Relaxed surfaces of CTc2Os3 (P63/mmc)

Miller indices refer to the conventional cell with roughly a = 2.8 Å, c = 22.1 Å. A slab's termination, or an adsorbate's site, needn't be the most stable one. Unless it was free, the lattice is the bulk crystal's, which may come from another functional.

A (0001) slab (4 C, 12 Os and 8 Tc atoms), relaxed in r2SCAN:
24
Lattice="2.7748 0 0 0 4.8061 0 0 0 37.3174" pbc="T T F"
C 0 0.13 7.523
Tc 1.387 3.97 8.563
Tc 0 1.608 8.71
Os 1.387 0.821 10.788
Os 0 3.253 10.844
Os 0 1.635 12.934
Os 1.387 4.033 12.934
Os 1.387 0.819 15.06
Os 0 3.231 15.078
Tc 0 1.703 17.318
Tc 1.387 3.959 17.284
C 0 0.016 18.607
C 1.387 2.387 18.71
Tc 1.387 0.7 19.999
Tc 0 3.25 20.033
Os 1.387 3.978 22.24
Os 0 1.584 22.257
Os 1.387 0.768 24.384
Os 0 3.176 24.383
Os 0 1.582 26.53
Os 1.387 3.956 26.474
Tc 1.387 0.795 28.608
Tc 0 3.239 28.754
C 1.387 2.273 29.794

A (20-23) slab (18 C, 54 Os and 36 Tc atoms), relaxed in r2SCAN with the first 45 atoms held:
108
Lattice="2.7748 0 0 1.3874 45.8179 0 0 0 26.9206" pbc="T T F"
Os 2.775 7.485 11.302
Tc 1.387 23.906 11.362
Tc 2.775 12.441 11.562
Os 1.387 28.263 11.591
C 2.775 45.44 11.691
Os 2.775 16.798 11.791
Tc 1.387 32.62 11.819
Tc 2.775 21.155 12.019
Os 1.387 37.576 12.08
C 1.387 11.045 12.291
Os 2.775 26.111 12.28
Os 1.387 41.796 12.301
Os 2.775 30.331 12.501
Tc 2.775 0.935 12.562
Os 2.775 5.291 12.791
Tc 2.775 35.287 12.762
C 1.387 22.468 12.891
Tc 2.775 9.648 13.019
Os 2.775 39.644 12.991
Tc 2.775 44.001 13.219
Os 2.775 14.604 13.28
Os 1.387 3.139 13.48
Os 2.775 18.824 13.501
C 1.387 33.891 13.49
Os 1.387 7.359 13.701
Tc 2.775 23.78 13.762
Tc 1.387 12.315 13.962
Os 2.775 28.137 13.99
C 1.387 45.314 14.09
Os 1.387 16.672 14.19
Tc 2.775 32.494 14.219
Tc 1.387 21.029 14.419
Os 2.775 37.45 14.48
C 2.775 10.919 14.69
Os 1.387 25.985 14.679
Os 2.775 41.67 14.701
Os 1.387 30.205 14.901
Tc 1.387 0.808 14.961
Os 1.387 5.165 15.19
Tc 1.387 35.161 15.161
C 2.775 22.342 15.29
Tc 1.387 9.522 15.419
Os 1.387 39.518 15.39
Tc 1.387 43.875 15.619
Os 1.387 14.478 15.679
Tc 2.775 21.455 7.389
Os 1.388 37.813 7.466
Os 1.388 42.049 7.688
C 1.388 22.814 7.753
Tc 2.775 35.53 8.082
Os 2.775 39.901 8.249
C 1.388 34.06 8.322
Tc 2.775 44.257 8.562
Os 2.775 14.823 8.668
Os 2.775 19.089 8.81
Tc 2.775 23.923 8.928
C 1.388 45.674 8.983
Tc 1.388 12.542 9.317
Tc 2.776 32.882 9.347
Os 1.388 16.934 9.415
Os 2.775 28.377 9.387
C 2.775 11.086 9.6
Tc 1.388 21.271 9.565
Os 2.775 37.653 9.681
Os 1.388 26.173 9.903
Os 2.775 41.98 9.918
Os 1.388 30.497 10.12
Tc 1.388 0.899 10.159
Tc 1.388 35.396 10.298
C 2.775 22.626 10.389
Os 1.388 5.373 10.583
Tc 1.388 9.917 10.633
Os 1.388 39.77 10.582
Tc 1.388 44.136 10.776
Os 1.388 14.689 10.871
C 2.775 33.976 10.961
Os 2.775 3.186 11.112
Os 1.388 18.986 11.091
Os 2.775 2.965 15.884
Os 1.387 18.768 15.872
C 2.775 33.807 16.018
Os 2.775 7.282 16.102
Tc 1.387 23.646 16.202
Tc 2.774 12.042 16.349
Os 2.775 16.585 16.409
Os 1.387 28.013 16.4
Tc 1.387 32.381 16.682
C 2.775 45.063 16.706
Tc 2.775 21.065 16.832
Os 1.387 37.264 16.85
Os 1.387 41.433 16.975
Os 2.774 25.806 17.072
Tc 2.775 0.651 17.181
Os 2.774 30.13 17.302
C 1.387 10.868 17.376
Os 2.775 5.034 17.538
Tc 2.774 34.892 17.64
Tc 2.774 9.412 17.663
Os 2.774 39.328 17.653
C 1.387 22.107 17.994
Os 1.387 2.865 18.085
Os 1.387 7.128 18.312
Tc 2.774 23.525 18.42
Os 2.774 27.885 18.735
C 1.387 33.718 18.663
Tc 2.774 32.25 18.899
Os 1.387 25.731 19.293
Os 1.387 29.967 19.519
